Relaxed point defects in As2NaCu5S8 (Pm)

Each is one defect in a periodic cell, named by the atoms that it adds and removes. Nearby atoms may have rearranged, and its site needn't be the most stable one. Unless it was free, the lattice is the bulk crystal's, which may come from another functional.

One S vacancy (As8Cu20Na4S31, charge -2), loosely relaxed in r2SCAN:
63
Lattice="-6.4313 -7.685 6.1787 6.4313 -7.685 -6.1787 6.4331 -7.685 6.2029" pbc="T T T"
S 5.067 -7.684 -3.985
Cu 4.339 -9.64 -3.07
Cu 4.339 -5.729 -3.07
S 1.264 -11.563 -0.856
S 7.406 -11.546 -0.878
S 1.264 -3.805 -0.856
S 4.259 -13.495 -0.795
S 10.751 -13.297 -0.789
S 4.21 -9.52 -0.807
S 4.21 -5.847 -0.806
S 0.951 -7.684 -0.302
Cu 8.568 -13.354 -0.056
Cu 5.244 -11.471 -0.112
As 5.327 -15.369 0.011
Cu 2.079 -13.479 0.03
Cu 2.059 -9.652 0.013
As 5.365 -7.683 -0.026
Cu 2.058 -5.716 0.013
S -1.679 -7.684 2.106
S 4.825 -7.684 2.149
S 8.656 -17.465 2.241
S 4.948 -15.369 2.209
S 8.657 -13.273 2.241
S 5.474 -11.502 2.171
S 2.155 -17.351 2.325
S 2.156 -13.386 2.325
S -0.957 -11.549 2.273
S 2.253 -9.888 2.264
S 2.252 -5.48 2.264
S -0.957 -3.819 2.273
Na 0.867 -7.684 2.844
Cu 4.374 -17.43 3.044
Cu 4.374 -13.308 3.044
As 1.129 -11.583 3.038
As 7.545 -11.549 3.038
As 1.129 -3.784 3.038
Cu -2.07 -9.696 3.133
Cu 4.388 -9.714 3.13
Cu -2.07 -5.673 3.132
Cu 4.388 -5.654 3.13
Na 7.41 -15.368 3.266
Na 0.919 -15.368 3.76
S 4.455 -17.594 5.305
S 4.455 -13.144 5.305
S 0.975 -11.505 5.3
S 4.32 -9.756 5.39
S -2.173 -9.558 5.384
S -5.487 -7.684 5.616
S 1.063 -7.684 5.607
As 5.109 -15.369 6.071
Cu -1.187 -11.581 6.067
Cu 2.137 -9.698 6.123
As 5.182 -7.684 6.147
Cu 5.608 -19.307 6.199
Cu 5.608 -11.43 6.199
Cu -4.352 -9.574 6.21
Cu 2.561 -18.074 6.26
Cu 2.562 -12.662 6.26
S -0.957 -11.551 8.349
S 2.258 -17.536 8.38
S 2.258 -13.202 8.379
Na 0.923 -15.368 9.166
As 1.114 -11.504 9.216

One Na vacancy (As8Cu20Na3S32, charge -1), loosely relaxed in r2SCAN:
63
Lattice="-6.4313 -7.685 6.1787 6.4313 -7.685 -6.1787 6.4331 -7.685 6.2029" pbc="T T T"
S 5.239 -7.681 -3.942
As 7.577 -11.414 -3.159
Cu 4.38 -9.592 -3.1
Cu 4.38 -5.768 -3.098
S 1.134 -11.536 -0.885
S 7.559 -11.516 -0.893
S 1.135 -3.826 -0.883
S 4.277 -13.461 -0.784
S 10.76 -13.471 -0.782
S 4.297 -9.583 -0.829
S 4.296 -5.777 -0.827
S 1.009 -7.681 -0.351
Cu 8.595 -13.385 -0.065
As 5.273 -15.366 0.01
Cu 2.118 -13.394 0.032
Cu 5.433 -11.518 -0.027
Cu 2.165 -9.703 -0.031
As 5.283 -7.68 -0.014
Cu 2.162 -5.66 -0.028
As 11.775 -15.364 0.077
S 8.701 -17.447 2.237
S 4.937 -15.366 2.182
S 8.702 -13.281 2.238
S -1.55 -7.68 2.21
S 4.808 -7.68 2.162
S 2.102 -17.279 2.332
S 2.103 -13.453 2.329
S 5.477 -11.56 2.277
S -0.956 -11.528 2.269
S 2.273 -9.915 2.256
S 2.271 -5.446 2.258
S -0.957 -3.834 2.269
As 1.147 -11.633 3.018
As 7.594 -11.558 3.035
Na 1.026 -7.681 2.96
Cu 4.262 -17.363 3.093
Cu 4.264 -13.371 3.093
Cu -2.075 -9.7 3.134
Cu 4.403 -9.712 3.136
Cu -2.076 -5.662 3.135
Cu 4.402 -5.648 3.135
Na 7.394 -15.364 3.184
S 1.127 -11.53 5.285
S 4.295 -17.271 5.377
S 4.294 -13.461 5.378
S -2.152 -9.585 5.394
S 4.329 -9.572 5.398
S 0.972 -15.365 5.608
S -5.418 -7.679 5.591
S 1.003 -7.681 5.677
Cu 2.122 -17.312 6.122
Cu 2.12 -13.419 6.121
Cu 2.162 -9.66 6.112
Cu 5.432 -19.205 6.176
As 5.25 -15.366 6.233
Cu -0.998 -11.528 6.153
Cu 5.432 -11.527 6.175
Cu -4.313 -9.649 6.211
S 2.247 -17.521 8.417
S 2.246 -13.214 8.417
S -0.952 -11.485 8.457
Na 0.907 -15.37 9.133
As 1.166 -11.488 9.211

One Cu vacancy (As8Cu19Na4S32, charge -1), loosely relaxed in r2SCAN:
63
Lattice="-6.4313 -7.685 6.1787 6.4313 -7.685 -6.1787 6.4331 -7.685 6.2029" pbc="T T T"
S 4.832 -7.674 -4.013
Cu 4.427 -9.729 -3.072
Cu 4.382 -5.654 -3.067
S 1.149 -11.526 -0.896
S 7.554 -11.526 -0.865
S 1.061 -3.839 -0.908
S 4.31 -13.461 -0.811
S 10.738 -13.389 -0.789
S 4.307 -9.591 -0.811
S 4.294 -5.769 -0.81
S 0.977 -7.684 -0.419
As 5.26 -15.374 0.016
As 11.65 -15.334 0.007
Cu 2.15 -13.389 -0.049
Cu 8.576 -13.366 -0.021
Cu 5.435 -11.527 0.013
Cu 2.148 -9.66 -0.049
As 5.261 -7.681 0.016
Cu 2.147 -5.633 -0.045
S 4.869 -15.383 2.182
S 2.261 -13.246 2.248
S 2.259 -9.805 2.249
S -1.597 -7.694 2.165
S 4.873 -7.669 2.182
S -0.912 -3.843 2.226
S 2.237 -17.5 2.258
S 8.7 -17.491 2.276
S 8.678 -13.242 2.272
S -0.927 -11.527 2.264
S 5.484 -11.527 2.306
S 2.236 -5.554 2.256
As 1.176 -11.526 3.031
As 1.111 -3.842 3.035
Cu 4.363 -17.405 3.124
Na 0.908 -15.366 3.055
Na 7.36 -15.369 3.104
Cu 4.389 -13.367 3.134
As 7.595 -11.526 3.093
Cu -2.048 -9.713 3.111
Cu 4.389 -9.686 3.132
Na 0.908 -7.685 3.062
Cu -2.007 -5.64 3.107
Cu 4.361 -5.649 3.124
S 1.17 -11.526 5.31
S 4.306 -17.348 5.389
S 4.281 -13.591 5.369
S -2.138 -9.599 5.368
S 4.281 -9.463 5.367
S 0.996 -15.371 5.746
S -5.455 -7.682 5.763
S 0.995 -7.684 5.752
Cu -0.973 -11.527 6.141
Cu -4.285 -9.73 6.136
Cu 5.453 -19.211 6.167
Cu 2.146 -17.373 6.158
As 5.22 -15.404 6.185
Cu 2.164 -13.389 6.167
Cu 2.166 -9.669 6.169
S -0.934 -11.527 8.437
S 2.248 -17.498 8.45
S 2.266 -13.249 8.453
As 1.167 -11.527 9.214
Na 0.933 -15.372 9.287

One As vacancy (As7Cu20Na4S32, charge -3), relaxed in r2SCAN:
63
Lattice="-6.4313 -7.685 6.1787 6.4313 -7.685 -6.1787 6.4331 -7.685 6.2029" pbc="T T T"
S 4.977 -7.609 -3.911
Cu 4.424 -9.685 -3.107
Cu 4.381 -5.481 -3.005
S 4.39 -13.195 -0.853
S 0.981 -11.532 -0.942
S 4.391 -9.869 -0.852
S 7.712 -11.529 -0.804
S 1.027 -3.844 -0.837
S 10.723 -13.454 -0.747
S 4.343 -5.483 -0.741
S 1.217 -7.765 -0.322
Cu 2.242 -13.282 -0.102
Cu 2.243 -9.782 -0.099
As 5.091 -7.681 -0.102
Cu 8.522 -13.489 0.014
Cu 5.626 -11.532 0.015
Cu 2.171 -5.645 0.01
As 11.757 -15.378 0.067
S 2.407 -12.561 2.048
S 2.405 -10.508 2.048
S 4.797 -15.323 2.172
S -0.867 -11.529 2.244
S 4.786 -7.742 2.17
S -0.969 -3.844 2.152
S 2.164 -17.454 2.318
S 8.647 -17.472 2.286
S 8.664 -13.281 2.31
S 5.568 -11.532 2.295
S -1.451 -7.765 2.267
S 2.164 -5.604 2.319
Na 1.159 -14.862 2.959
Na 1.165 -8.198 2.957
Cu 4.238 -13.312 3.112
As 7.609 -11.529 3.071
Cu 4.235 -9.756 3.111
Cu -2.006 -5.69 3.071
As 1.098 -3.844 3.065
Cu 4.308 -17.359 3.154
Na 7.267 -15.379 3.201
Cu -2.05 -9.891 3.172
Cu 4.307 -5.705 3.155
S 1.207 -11.532 5.033
S 4.065 -9.716 5.349
S 4.289 -17.291 5.431
S 4.065 -13.35 5.35
S -2.087 -9.887 5.438
S 0.921 -15.333 5.71
S 0.924 -7.728 5.709
S -5.218 -7.612 5.855
Cu 5.266 -11.532 5.998
As -1.336 -7.694 6.078
Cu 2.089 -17.256 6.195
As 5.327 -15.368 6.246
Cu 1.921 -13.281 6.165
Cu -0.618 -11.529 6.21
Cu 1.921 -9.781 6.162
Cu -4.259 -9.729 6.189
Cu 5.28 -19.214 6.253
S 2.231 -17.459 8.491
S 2.215 -13.278 8.468
S -0.97 -11.531 8.482
As 1.138 -11.531 9.236
Na 0.822 -15.368 9.381

One As vacancy (As7Cu20Na4S32, charge -1, atomic moments summing to 1.6 μB), loosely relaxed in r2SCAN:
63
Lattice="-6.4313 -7.685 6.1787 6.4313 -7.685 -6.1787 6.4331 -7.685 6.2029" pbc="T T T"
S 4.991 -7.676 -3.943
Cu 4.37 -9.69 -3.109
Cu 4.359 -5.594 -3.064
S 1.028 -11.531 -0.962
S 4.331 -13.403 -0.853
S 7.607 -11.53 -0.859
S 4.33 -9.659 -0.854
S 1.101 -3.845 -0.851
S 10.752 -13.514 -0.778
S 4.321 -5.773 -0.789
S 1.07 -7.746 -0.332
Cu 2.187 -13.318 -0.065
Cu 2.187 -9.745 -0.062
As 5.225 -15.348 -0.002
Cu 8.581 -13.439 -0.029
Cu 5.469 -11.53 -0.022
As 5.223 -7.715 -0.001
Cu 2.17 -5.678 0.006
As 11.726 -15.394 0.076
S 2.412 -12.569 2.078
S 2.41 -10.496 2.08
S 4.769 -15.33 2.184
S -1.439 -7.702 2.238
S 4.763 -7.733 2.185
S -0.97 -3.846 2.218
S 2.167 -17.45 2.322
S 8.643 -17.477 2.296
S 8.664 -13.284 2.278
S -1.015 -11.531 2.271
S 5.575 -11.531 2.292
S 2.169 -5.605 2.32
Na 1.163 -14.833 3.006
Na 1.17 -8.221 2.999
Cu 4.332 -17.37 3.143
Cu 4.283 -13.302 3.118
As 7.632 -11.53 3.074
Cu -2.072 -9.783 3.116
Cu 4.282 -9.763 3.118
Cu -2.06 -5.688 3.071
Cu 4.332 -5.692 3.144
As 1.103 -3.844 3.057
Na 7.267 -15.376 3.176
S 1.17 -11.532 5.147
S 4.32 -17.233 5.401
S 4.197 -13.464 5.376
S -2.112 -9.604 5.391
S 4.196 -9.598 5.376
S 0.965 -15.351 5.747
S 0.966 -7.71 5.744
S -5.363 -7.632 5.843
Cu 2.044 -13.299 6.146
Cu -0.795 -11.529 6.129
Cu 5.322 -11.531 6.067
Cu 2.043 -9.762 6.145
Cu 2.15 -17.307 6.152
Cu -4.262 -9.698 6.187
Cu 5.393 -19.216 6.276
As 5.295 -15.353 6.255
S -1.022 -11.531 8.445
S 2.233 -17.461 8.459
S 2.214 -13.267 8.475
As 1.097 -11.53 9.19
Na 0.833 -15.366 9.35

One As vacancy (As7Cu20Na4S32, charge -2, atomic moments summing to 0.8 μB), relaxed in r2SCAN:
63
Lattice="-6.4313 -7.685 6.1787 6.4313 -7.685 -6.1787 6.4331 -7.685 6.2029" pbc="T T T"
S 4.996 -7.638 -3.913
Cu 4.424 -9.696 -3.103
Cu 4.379 -5.507 -3.014
S 4.376 -13.206 -0.849
S 7.701 -11.53 -0.815
S 4.375 -9.859 -0.849
S 1.03 -3.845 -0.835
S 10.729 -13.487 -0.742
S 4.348 -5.536 -0.745
S 1.202 -7.755 -0.333
Cu 2.228 -13.291 -0.103
Cu 2.228 -9.773 -0.1
As 5.111 -7.691 -0.076
Cu 8.531 -13.485 0.008
Cu 5.613 -11.532 0.014
Cu 2.171 -5.641 0.01
As 11.769 -15.393 0.078
S 2.388 -12.561 2.05
S 2.386 -10.507 2.052
S 4.777 -15.323 2.181
S -0.978 -11.53 2.178
S 4.765 -7.74 2.179
S -0.958 -3.845 2.163
S 2.174 -17.461 2.322
S 8.652 -17.469 2.296
S 8.67 -13.281 2.31
S 5.565 -11.531 2.295
S -1.433 -7.738 2.265
S 2.174 -5.598 2.322
Na 1.184 -14.89 2.981
Na 1.189 -8.173 2.977
Cu 4.224 -13.307 3.114
As 7.611 -11.529 3.077
Cu 4.223 -9.759 3.114
Cu -2.007 -5.679 3.076
As 1.104 -3.845 3.06
Cu 4.315 -17.364 3.164
Na 7.258 -15.378 3.186
Cu -2.052 -9.866 3.163
Cu 4.315 -5.698 3.164
S 1.209 -11.532 5.051
S 7.435 -19.217 5.239
S 4.297 -17.259 5.437
S 4.079 -13.375 5.363
S -2.084 -9.836 5.432
S 4.078 -9.688 5.362
S 0.932 -15.332 5.73
S 0.935 -7.73 5.727
S -5.234 -7.622 5.842
Cu 5.262 -11.531 5.99
As -1.316 -7.686 6.104
Cu 5.329 -19.215 6.192
Cu 2.099 -17.261 6.188
Cu 1.932 -13.279 6.176
Cu -0.649 -11.529 6.186
Cu 1.931 -9.784 6.174
Cu -4.261 -9.733 6.189
As 5.339 -15.354 6.257
S 2.236 -17.46 8.491
S 2.221 -13.278 8.477
S -0.978 -11.531 8.474
As 1.132 -11.531 9.209
Na 0.812 -15.365 9.361

One interstitial S atom (As8Cu20Na4S33, charge -2), loosely relaxed in r2SCAN:
65
Lattice="-6.4313 -7.685 6.1787 6.4313 -7.685 -6.1787 6.4331 -7.685 6.2029" pbc="T T T"
S 5.03 -7.661 -3.952
As 7.568 -11.362 -3.181
Cu 4.359 -9.686 -3.112
Cu 4.379 -5.655 -3.079
S 4.337 -13.242 -0.866
S 1.079 -11.518 -0.866
S 7.635 -11.526 -0.899
S 4.211 -9.881 -0.865
S 1.22 -3.71 -0.897
S 10.723 -13.46 -0.777
S 4.319 -5.469 -0.828
S 1.079 -7.606 -0.36
Cu 2.161 -13.396 -0.163
Cu 5.519 -11.5 -0.136
As 4.871 -7.707 -0.105
Cu 2.174 -5.57 -0.057
As 11.778 -15.305 0.029
Cu 8.54 -13.413 -0.025
Cu 2.085 -9.668 -0.03
S 4.924 -15.288 2.064
S 2.228 -13.311 2.114
S 5.635 -11.205 2.099
S 4.525 -7.583 2.137
S 2.215 -17.283 2.241
S 8.671 -13.219 2.244
S -0.917 -11.539 2.23
S 2.287 -5.332 2.215
S -0.959 -3.803 2.168
S 8.64 -17.422 2.258
S 2.274 -9.901 2.25
S -1.346 -7.72 2.383
Cu 4.467 -13.093 2.57
As 1.172 -11.61 3.006
As 7.665 -11.437 3.028
Na 1.267 -7.607 3.003
As 7.58 -19.145 3.093
Cu 4.347 -17.279 3.122
Cu -2.042 -5.637 3.055
Na 7.308 -15.292 3.175
Cu -1.942 -9.746 3.223
Cu 4.394 -9.61 3.155
Cu 4.389 -5.547 3.163
Na 1.022 -15.241 3.428
S 4.679 -12.769 4.793
S 1.288 -11.557 5.333
S 4.297 -17.526 5.394
S 4.332 -9.456 5.4
S 3.668 -14.327 5.5
S -2.026 -9.834 5.458
S -5.377 -7.648 5.503
S 1.027 -7.683 5.674
S 0.72 -15.528 6.016
As -1.223 -7.713 6.016
Cu -4.209 -9.538 6.126
Cu 5.409 -19.323 6.154
Cu 2.168 -17.413 6.221
Cu -0.783 -11.575 6.21
Cu 5.556 -11.243 6.151
Cu 2.135 -9.626 6.16
As 5.308 -15.679 6.382
Cu 1.63 -13.488 6.372
S 2.394 -17.426 8.496
S 2.192 -13.235 8.538
S -0.926 -11.457 8.471
Na 0.671 -15.423 8.962

One interstitial Na atom (As8Cu20Na5S32, charge +1), loosely relaxed in r2SCAN:
65
Lattice="-6.4313 -7.685 6.1787 6.4313 -7.685 -6.1787 6.4331 -7.685 6.2029" pbc="T T T"
S 4.749 -7.698 -4.079
Cu 4.439 -9.762 -3.149
Cu 4.418 -5.676 -3.085
S 1.159 -11.51 -0.939
S 7.548 -11.494 -0.884
S 4.357 -9.591 -0.886
S 1.265 -3.779 -0.93
S 4.22 -13.431 -0.836
S 10.763 -13.31 -0.848
S 4.337 -5.77 -0.841
S 1.041 -7.704 -0.568
Cu 2.207 -9.657 -0.157
As 5.309 -7.679 -0.062
Cu 2.158 -5.716 -0.068
As 5.158 -15.313 0.015
As 11.59 -15.256 -0.043
Cu 2.089 -13.365 -0.025
Cu 8.66 -13.218 -0.001
Cu 5.404 -11.545 -0.05
S 2.243 -9.794 2.132
S 4.965 -7.695 2.101
S 8.665 -17.481 2.245
S 4.721 -15.37 2.163
S -0.929 -11.544 2.228
S 5.507 -11.523 2.249
S -1.416 -7.754 2.187
S 2.306 -5.611 2.226
S 2.283 -17.522 2.252
S 2.269 -13.228 2.261
S 8.721 -13.222 2.269
S -0.833 -3.984 2.269
Na 0.86 -15.377 2.841
Na 7.265 -15.326 2.927
As 1.167 -11.497 2.961
As 7.62 -11.499 3.005
Cu 4.36 -9.729 2.984
As 1.259 -3.885 3.046
Cu 4.422 -17.42 3.112
Cu 4.424 -13.317 3.095
Cu -2.048 -9.728 3.097
Cu -2.079 -5.783 3.096
Cu 4.444 -5.697 3.061
Na 1.064 -7.714 3.22
S 3.99 -9.158 5.134
S 4.369 -13.622 5.341
S 1.172 -11.516 5.251
S -2.139 -9.564 5.343
S 4.328 -17.34 5.364
S 1.015 -15.428 5.552
S -5.503 -7.667 5.765
S 0.89 -7.485 5.849
Cu 2.099 -13.52 6.019
Cu 5.486 -19.196 6.146
Cu 2.181 -17.365 6.14
Cu -0.959 -11.482 6.106
Cu 1.773 -9.505 6.13
As 5.333 -15.506 6.206
Cu -4.273 -9.591 6.161
Cu 6.063 -12.453 6.336
Na 3.679 -11.295 6.661
S 2.283 -13.24 8.321
S 2.264 -17.451 8.421
S -0.924 -11.531 8.394
As 1.153 -11.548 9.183
Na 0.985 -15.33 9.306

One interstitial Cu atom (As8Cu21Na4S32, charge +1), relaxed in r2SCAN:
65
Lattice="-6.4313 -7.685 6.1787 6.4313 -7.685 -6.1787 6.4331 -7.685 6.2029" pbc="T T T"
S 4.891 -7.686 -3.99
Cu 4.391 -9.701 -3.078
Cu 4.398 -5.669 -3.073
S 4.21 -13.777 -0.922
S 7.63 -11.595 -0.874
S 1.141 -11.536 -0.91
S 1.137 -3.88 -0.895
S 10.748 -13.49 -0.785
S 4.297 -9.482 -0.836
S 4.306 -5.739 -0.815
S 1.013 -7.706 -0.351
Cu 2.028 -13.466 -0.139
As 11.693 -15.396 0.045
Cu 8.595 -13.491 -0.031
Cu 2.166 -9.711 -0.031
As 5.266 -7.604 0.03
Cu 2.166 -5.694 -0.013
Cu 5.812 -10.835 0.107
Cu 4.224 -12.604 0.956
S 5.011 -15.458 2.208
S 8.699 -13.278 2.243
S 2.267 -13.242 2.184
S -0.906 -11.551 2.239
S -1.623 -7.71 2.173
S 4.87 -7.618 2.197
S 2.269 -17.48 2.252
S 8.702 -17.504 2.262
S 5.501 -11.356 2.298
S 2.259 -9.8 2.253
S 2.27 -5.544 2.275
S -0.924 -3.826 2.265
As 7.651 -11.556 3.048
As 1.17 -11.513 3.043
Na 0.892 -7.662 3.001
Cu -2.021 -5.624 3.038
As 1.177 -3.828 3.029
Na 0.957 -15.359 3.088
Cu -1.994 -9.742 3.125
Cu 4.374 -17.422 3.153
Na 7.469 -15.389 3.199
Cu 4.263 -13.629 3.24
Cu 4.325 -9.581 3.18
Cu 4.39 -5.619 3.153
S 1.172 -11.567 5.308
S 4.293 -17.308 5.395
S 4.331 -13.481 5.427
S -2.103 -9.739 5.381
S 4.303 -9.61 5.413
S -5.453 -7.775 5.722
S 1.008 -7.756 5.683
S 1.01 -15.382 5.769
Cu 5.444 -19.232 6.149
Cu -4.261 -9.741 6.145
Cu 2.132 -17.404 6.187
As 5.27 -15.413 6.234
Cu 2.172 -13.41 6.17
Cu -0.946 -11.577 6.161
Cu 5.457 -11.516 6.175
Cu 2.155 -9.711 6.162
As -1.141 -7.855 6.174
S -0.918 -11.53 8.445
S 2.306 -17.519 8.47
S 2.259 -13.261 8.456
Na 0.94 -15.403 9.244
As 1.171 -11.531 9.208

One interstitial As atom (As9Cu20Na4S32, charge +3), relaxed in r2SCAN:
65
Lattice="-6.4313 -7.685 6.1787 6.4313 -7.685 -6.1787 6.4331 -7.685 6.2029" pbc="T T T"
S 4.948 -7.59 -3.946
Cu 4.426 -9.646 -3.124
Cu 4.308 -5.619 -3.035
S 1.139 -11.528 -0.966
S 4.347 -13.478 -0.874
S 7.58 -11.53 -0.914
S 4.351 -9.576 -0.863
S 1.127 -3.848 -0.904
S 10.733 -13.399 -0.812
S 4.27 -5.776 -0.804
S 1.051 -7.732 -0.518
Cu 2.205 -13.352 -0.15
Cu 2.199 -9.691 -0.157
Cu 5.446 -11.526 -0.133
Cu 2.105 -5.734 -0.071
As 5.244 -15.371 0.027
Cu 8.591 -13.356 -0.027
As 5.278 -7.685 0.013
As 11.789 -15.157 0.121
S 2.153 -13.221 2.118
S 2.135 -9.77 2.112
S 2.254 -17.519 2.235
S 8.734 -17.492 2.228
S 4.747 -15.388 2.177
S -1.058 -11.526 2.152
S 5.496 -11.533 2.161
S -1.43 -7.793 2.22
S 4.833 -7.688 2.173
S 2.244 -5.574 2.219
S 8.641 -13.255 2.272
S -0.947 -3.845 2.259
As 1.009 -11.501 2.88
Na 7.283 -15.406 2.999
Cu 4.278 -13.348 3.026
As 7.583 -11.52 3.023
Cu 4.27 -9.725 2.993
Cu -2.01 -5.749 3.034
As 1.165 -3.859 3.003
Cu 4.373 -17.448 3.12
Na 1.025 -15.393 3.123
Cu -2.137 -9.737 3.13
Cu 4.36 -5.653 3.105
Na 1.03 -7.647 3.24
As 3.462 -11.533 4.519
S 0.939 -11.519 5.303
S 4.315 -17.357 5.378
S 4.398 -13.561 5.381
S -2.171 -9.601 5.363
S 4.386 -9.449 5.374
S -5.376 -7.647 5.744
S 1.019 -15.361 5.781
S 0.998 -7.689 5.881
Cu 5.424 -19.227 6.08
Cu 2.159 -17.366 6.127
Cu 2.157 -13.311 6.094
Cu -4.32 -9.669 6.128
Cu 2.158 -9.749 6.116
Cu -1.162 -11.526 6.181
Cu 5.45 -11.471 6.187
As 5.371 -15.586 6.276
S 2.2 -17.471 8.427
S 2.298 -13.271 8.388
S -0.902 -11.541 8.45
As 1.223 -11.54 9.156
Na 0.897 -15.337 9.274

S in place of one Na atom (As8Cu20Na3S33, charge +1), loosely relaxed in r2SCAN:
64
Lattice="-6.4313 -7.685 6.1787 6.4313 -7.685 -6.1787 6.4331 -7.685 6.2029" pbc="T T T"
S 5.104 -7.687 -3.952
Cu 4.275 -9.584 -3.066
Cu 4.277 -5.788 -3.067
S 1.13 -11.558 -0.909
S 7.53 -11.499 -0.891
S 1.131 -3.814 -0.91
S 4.303 -13.467 -0.809
S 10.725 -13.473 -0.788
S 4.22 -9.6 -0.813
S 4.222 -5.771 -0.813
S 1.018 -7.687 -0.427
Cu 2.128 -13.428 -0.073
Cu 8.558 -13.366 -0.067
Cu 5.411 -11.49 -0.038
Cu 2.078 -9.699 -0.04
As 5.149 -7.686 0.031
Cu 2.077 -5.674 -0.04
As 11.702 -15.371 0.06
S 2.247 -17.502 2.193
S 8.651 -17.496 2.225
S 4.856 -15.371 2.165
S 2.247 -13.237 2.193
S 8.652 -13.246 2.225
S 2.221 -9.866 2.244
S -1.561 -7.686 2.175
S 4.68 -7.685 2.19
S 2.222 -5.505 2.243
S -1.001 -11.567 2.269
S 5.47 -11.506 2.256
S -0.999 -3.805 2.27
As 1.088 -11.559 3.016
As 7.573 -11.517 3.021
Na 0.965 -7.686 3.039
As 1.091 -3.811 3.016
Cu 4.348 -17.406 3.082
Na 7.343 -15.371 3.099
Cu 4.349 -13.336 3.081
Cu -2.069 -9.7 3.114
Cu 4.346 -9.721 3.126
Cu -2.068 -5.671 3.113
Cu 4.347 -5.649 3.126
S 1.437 -15.369 3.724
S 4.424 -17.32 5.343
S 4.424 -13.421 5.342
S 1.099 -11.557 5.288
S -2.13 -9.59 5.369
S 4.293 -9.584 5.391
S -5.455 -7.685 5.639
S 1.361 -15.369 5.657
S 1 -7.686 5.735
Cu -1.021 -11.56 6.14
Cu 2.127 -9.691 6.112
Cu -4.305 -9.628 6.107
Cu 5.45 -19.283 6.19
Cu 2.324 -17.482 6.175
As 5.296 -15.37 6.218
Cu 2.326 -13.255 6.176
Cu 5.452 -11.458 6.19
As -1.168 -7.686 6.183
S 2.224 -17.447 8.434
S 2.223 -13.297 8.435
S -0.96 -11.55 8.434
Na 0.758 -15.372 9.224
As 1.143 -11.54 9.201

S in place of one Na atom (As8Cu20Na3S33, charge -1), loosely relaxed in r2SCAN:
64
Lattice="-6.4313 -7.685 6.1787 6.4313 -7.685 -6.1787 6.4331 -7.685 6.2029" pbc="T T T"
S 5.251 -7.686 -3.971
As 7.524 -11.392 -3.184
Cu 4.321 -9.555 -3.089
Cu 4.321 -5.818 -3.089
S 1.178 -11.552 -0.893
S 7.477 -11.523 -0.887
S 1.178 -3.819 -0.895
S 4.305 -13.461 -0.784
S 10.73 -13.474 -0.787
S 4.154 -9.516 -0.816
S 4.155 -5.854 -0.816
S 0.86 -7.685 -0.296
Cu 2.11 -13.478 -0.129
Cu 8.542 -13.377 -0.083
Cu 5.356 -11.361 -0.072
As 11.702 -15.371 0.031
Cu 2.012 -9.644 -0.011
As 5.294 -7.686 0.041
Cu 2.012 -5.727 -0.012
S 4.44 -7.686 2.121
S 8.64 -17.418 2.207
S 2.126 -17.349 2.154
S 4.944 -15.371 2.174
S 2.126 -13.393 2.155
S 8.64 -13.324 2.207
S 5.451 -11.509 2.216
S -1.63 -7.685 2.195
S -1.013 -11.585 2.278
S 2.221 -9.958 2.261
S 2.222 -5.414 2.26
S -1.013 -3.787 2.277
Na 0.979 -7.685 2.791
Cu 4.244 -17.381 3.049
Cu 4.243 -13.361 3.049
As 1.093 -11.665 2.994
As 7.536 -11.613 3.032
Cu -2.076 -9.707 3.145
Cu 4.364 -9.732 3.119
Cu -2.076 -5.664 3.146
Cu 4.364 -5.641 3.119
Na 7.362 -15.371 3.281
S 1.562 -15.37 4.23
S 4.472 -17.574 5.294
S 4.473 -13.166 5.294
S 1.046 -11.532 5.291
S -2.127 -9.596 5.394
S 4.297 -9.582 5.391
S -5.504 -7.686 5.422
S 0.992 -7.686 5.576
S 2.262 -15.369 6.045
Cu -4.321 -9.578 6.049
Cu -1.074 -11.695 6.108
Cu 2.111 -9.679 6.095
Cu 5.516 -19.361 6.199
Cu 2.431 -17.71 6.242
As 4.999 -15.37 6.166
Cu 2.434 -13.026 6.244
Cu 5.515 -11.38 6.198
As -1.143 -7.686 6.17
S -0.979 -11.548 8.395
S 2.204 -17.545 8.49
S 2.205 -13.195 8.49
Na 0.642 -15.371 8.916
As 1.105 -11.443 9.212

S in place of one Na atom (As8Cu20Na3S33, charge -2, atomic moments summing to 0.8 μB), relaxed in r2SCAN:
64
Lattice="-6.4313 -7.685 6.1787 6.4313 -7.685 -6.1787 6.4331 -7.685 6.2029" pbc="T T T"
S 5.27 -7.696 -3.915
Cu 4.279 -9.553 -3.094
Cu 4.312 -5.821 -3.096
S 1.099 -11.588 -0.854
S 7.508 -11.547 -0.923
S 1.153 -3.805 -0.924
S 4.286 -13.467 -0.787
S 10.739 -13.459 -0.807
S 4.122 -9.661 -0.834
S 4.159 -5.763 -0.83
S 0.981 -7.707 -0.311
Cu 8.569 -13.405 -0.124
Cu 5.355 -11.457 -0.105
As 5.28 -7.708 -0.096
Cu 2.105 -13.451 -0.028
Cu 2.023 -9.726 -0.012
Cu 2.032 -5.684 -0.032
As 11.708 -15.369 0.076
S 4.907 -15.385 2.145
S 4.614 -7.703 2.071
S 2.199 -17.421 2.152
S 8.626 -17.387 2.204
S 8.658 -13.335 2.176
S 5.468 -11.53 2.195
S -1.58 -7.667 2.187
S -0.971 -3.784 2.25
S 2.104 -13.44 2.266
S -0.999 -11.567 2.276
S 2.233 -9.946 2.267
S 2.217 -5.501 2.264
Na 0.978 -7.726 2.922
Cu 4.277 -13.343 3.02
As 1.106 -11.661 3.001
As 7.576 -11.603 2.987
As 1.129 -3.749 2.967
As 7.571 -19.116 3.068
Cu 4.339 -17.417 3.055
Cu -2.119 -9.686 3.087
Cu 4.376 -9.727 3.099
Cu 4.366 -5.675 3.106
Cu -2.026 -5.639 3.146
Na 7.325 -15.346 3.248
S 1.454 -15.8 4.436
S 4.427 -17.401 5.323
S 4.519 -13.311 5.266
S 1.063 -11.518 5.28
S -2.139 -9.609 5.351
S 4.311 -9.598 5.367
S -5.479 -7.681 5.521
S 1.002 -7.692 5.623
Cu 2.161 -17.358 6.018
Cu -1.093 -11.617 6.099
Cu 2.149 -9.656 6.074
Cu -4.317 -9.602 6.054
As -1.158 -7.696 6.15
Cu 5.415 -19.272 6.194
As 5.194 -15.375 6.188
Cu 2.5 -12.95 6.22
Cu 5.484 -11.434 6.168
S 1.634 -15.055 6.3
S 2.209 -17.546 8.362
S -0.947 -11.561 8.407
S 2.287 -13.129 8.51
Na 0.757 -15.344 9.025
